Relaxed structures: Ag3SeO4F

In Ag3SeO4F, every Se atom was replaced by S or Te. Each began in the structure of Ag3SeO4F, and the atoms and the lattice relaxed within its symmetry.

Ag3SeO4F (P-43m), relaxed in PBEsol (our DFT code):
{"group": "P-43m", "cell": {"a": 5.065}, "sites": [["Ag", "3c", 0, 0.5, 0.5], ["F", "1b", 0.5, 0.5, 0.5], ["O", "4e", 0.1908, 0.1908, 0.1908], ["Se", "1a", 0, 0, 0]]}

Ag3SeO4F (P-43m), relaxed in optB86b-vdW (VASP):
{"group": "P-43m", "cell": {"a": 5.108}, "sites": [["Ag", "3c", 0, 0.5, 0.5], ["F", "1b", 0.5, 0.5, 0.5], ["O", "4e", 0.1912, 0.1912, 0.1912], ["Se", "1a", 0, 0, 0]]}

Ag3SeO4F (P-43m), relaxed in optPBE-vdW (VASP):
{"group": "P-43m", "cell": {"a": 5.191}, "sites": [["Ag", "3c", 0, 0.5, 0.5], ["F", "1b", 0.5, 0.5, 0.5], ["O", "4e", 0.1889, 0.1889, 0.1889], ["Se", "1a", 0, 0, 0]]}

Ag3SeO4F (P-43m), relaxed in rSCAN (VASP):
{"group": "P-43m", "cell": {"a": 5.089}, "sites": [["Ag", "3c", 0, 0.5, 0.5], ["F", "1b", 0.5, 0.5, 0.5], ["O", "4e", 0.1884, 0.1884, 0.1884], ["Se", "1a", 0, 0, 0]]}

Ag3SeO4F (P-43m), relaxed in HISS (our DFT code):
{"group": "P-43m", "cell": {"a": 5.13}, "sites": [["Ag", "3c", 0, 0.5, 0.5], ["F", "1b", 0.5, 0.5, 0.5], ["O", "4e", 0.183, 0.183, 0.183], ["Se", "1a", 0, 0, 0]]}

Ag3SeO4F (P-43m), relaxed in HSE06 (VASP):
{"group": "P-43m", "cell": {"a": 5.161}, "sites": [["Ag", "3c", 0, 0.5, 0.5], ["F", "1b", 0.5, 0.5, 0.5], ["O", "4e", 0.1844, 0.1844, 0.1844], ["Se", "1a", 0, 0, 0]]}

Ag3SO4F (P-43m), relaxed in PBEsol (our DFT code):
{"group": "P-43m", "cell": {"a": 4.964}, "sites": [["Ag", "3c", 0, 0.5, 0.5], ["F", "1b", 0.5, 0.5, 0.5], ["O", "4e", 0.1738, 0.1738, 0.1738], ["S", "1a", 0, 0, 0]]}

Ag3SO4F (P-43m), relaxed in optB86b-vdW (VASP):
{"group": "P-43m", "cell": {"a": 4.996}, "sites": [["Ag", "3c", 0, 0.5, 0.5], ["F", "1b", 0.5, 0.5, 0.5], ["O", "4e", 0.1729, 0.1729, 0.1729], ["S", "1a", 0, 0, 0]]}

Ag3SO4F (P-43m), relaxed in optPBE-vdW (VASP):
{"group": "P-43m", "cell": {"a": 5.076}, "sites": [["Ag", "3c", 0, 0.5, 0.5], ["F", "1b", 0.5, 0.5, 0.5], ["O", "4e", 0.1707, 0.1707, 0.1707], ["S", "1a", 0, 0, 0]]}

Ag3SO4F (P-43m), relaxed in rSCAN (VASP):
{"group": "P-43m", "cell": {"a": 4.975}, "sites": [["Ag", "3c", 0, 0.5, 0.5], ["F", "1b", 0.5, 0.5, 0.5], ["O", "4e", 0.1714, 0.1714, 0.1714], ["S", "1a", 0, 0, 0]]}

Ag3SO4F (P-43m), relaxed in HISS (our DFT code):
{"group": "P-43m", "cell": {"a": 5.022}, "sites": [["Ag", "3c", 0, 0.5, 0.5], ["F", "1b", 0.5, 0.5, 0.5], ["O", "4e", 0.1687, 0.1687, 0.1687], ["S", "1a", 0, 0, 0]]}

Ag3TeO4F (P-43m), relaxed in PBEsol (our DFT code):
{"group": "P-43m", "cell": {"a": 5.164}, "sites": [["Ag", "3c", 0, 0.5, 0.5], ["F", "1b", 0.5, 0.5, 0.5], ["O", "4e", 0.2074, 0.2074, 0.2074], ["Te", "1a", 0, 0, 0]]}

Ag3TeO4F (P-43m), relaxed in optB86b-vdW (VASP):
{"group": "P-43m", "cell": {"a": 5.208}, "sites": [["Ag", "3c", 0, 0.5, 0.5], ["F", "1b", 0.5, 0.5, 0.5], ["O", "4e", 0.2072, 0.2072, 0.2072], ["Te", "1a", 0, 0, 0]]}

Ag3TeO4F (P-43m), relaxed in optPBE-vdW (VASP):
{"group": "P-43m", "cell": {"a": 5.294}, "sites": [["Ag", "3c", 0, 0.5, 0.5], ["F", "1b", 0.5, 0.5, 0.5], ["O", "4e", 0.2043, 0.2043, 0.2043], ["Te", "1a", 0, 0, 0]]}

Ag3TeO4F (P-43m), relaxed in rSCAN (VASP):
{"group": "P-43m", "cell": {"a": 5.197}, "sites": [["Ag", "3c", 0, 0.5, 0.5], ["F", "1b", 0.5, 0.5, 0.5], ["O", "4e", 0.2039, 0.2039, 0.2039], ["Te", "1a", 0, 0, 0]]}

Ag3TeO4F (P-43m), relaxed in HISS (our DFT code):
{"group": "P-43m", "cell": {"a": 5.249}, "sites": [["Ag", "3c", 0, 0.5, 0.5], ["F", "1b", 0.5, 0.5, 0.5], ["O", "4e", 0.1977, 0.1977, 0.1977], ["Te", "1a", 0, 0, 0]]}

Ag3TeO4F (P-43m), relaxed in HSE06 (VASP):
{"group": "P-43m", "cell": {"a": 5.274}, "sites": [["Ag", "3c", 0, 0.5, 0.5], ["F", "1b", 0.5, 0.5, 0.5], ["O", "4e", 0.1989, 0.1989, 0.1989], ["Te", "1a", 0, 0, 0]]}

Ag3SO4F (P-43m), held on the lattice of Ag3SeO4F, relaxed in r2SCAN (our DFT code):
{"group": "P-43m", "cell": {"a": 5.101}, "sites": [["Ag", "3c", 0, 0.5, 0.5], ["F", "1b", 0.5, 0.5, 0.5], ["O", "4e", 0.1687, 0.1687, 0.1687], ["S", "1a", 0, 0, 0]]}

Ag3SO4F (P-43m), held on the lattice of Ag3SeO4F, relaxed in PBEsol (our DFT code):
{"group": "P-43m", "cell": {"a": 5.064}, "sites": [["Ag", "3c", 0, 0.5, 0.5], ["F", "1b", 0.5, 0.5, 0.5], ["O", "4e", 0.171, 0.171, 0.171], ["S", "1a", 0, 0, 0]]}

Ag3SO4F (P-43m), held on the lattice of Ag3SeO4F, relaxed in optB86b-vdW (VASP):
{"group": "P-43m", "cell": {"a": 5.108}, "sites": [["Ag", "3c", 0, 0.5, 0.5], ["F", "1b", 0.5, 0.5, 0.5], ["O", "4e", 0.1698, 0.1698, 0.1698], ["S", "1a", 0, 0, 0]]}

Ag3SO4F (P-43m), held on the lattice of Ag3SeO4F, relaxed in optPBE-vdW (VASP):
{"group": "P-43m", "cell": {"a": 5.191}, "sites": [["Ag", "3c", 0, 0.5, 0.5], ["F", "1b", 0.5, 0.5, 0.5], ["O", "4e", 0.1676, 0.1676, 0.1676], ["S", "1a", 0, 0, 0]]}

Ag3SO4F (P-43m), held on the lattice of Ag3SeO4F, relaxed in rSCAN (VASP):
{"group": "P-43m", "cell": {"a": 5.089}, "sites": [["Ag", "3c", 0, 0.5, 0.5], ["F", "1b", 0.5, 0.5, 0.5], ["O", "4e", 0.1683, 0.1683, 0.1683], ["S", "1a", 0, 0, 0]]}

Ag3SO4F (P-43m), held on the lattice of Ag3SeO4F, relaxed in HISS (our DFT code):
{"group": "P-43m", "cell": {"a": 5.13}, "sites": [["Ag", "3c", 0, 0.5, 0.5], ["F", "1b", 0.5, 0.5, 0.5], ["O", "4e", 0.1656, 0.1656, 0.1656], ["S", "1a", 0, 0, 0]]}

Ag3SO4F (P-43m), held on the lattice of Ag3SeO4F, relaxed in HSE06 (VASP):
{"group": "P-43m", "cell": {"a": 5.162}, "sites": [["Ag", "3c", 0, 0.5, 0.5], ["F", "1b", 0.5, 0.5, 0.5], ["O", "4e", 0.1652, 0.1652, 0.1652], ["S", "1a", 0, 0, 0]]}
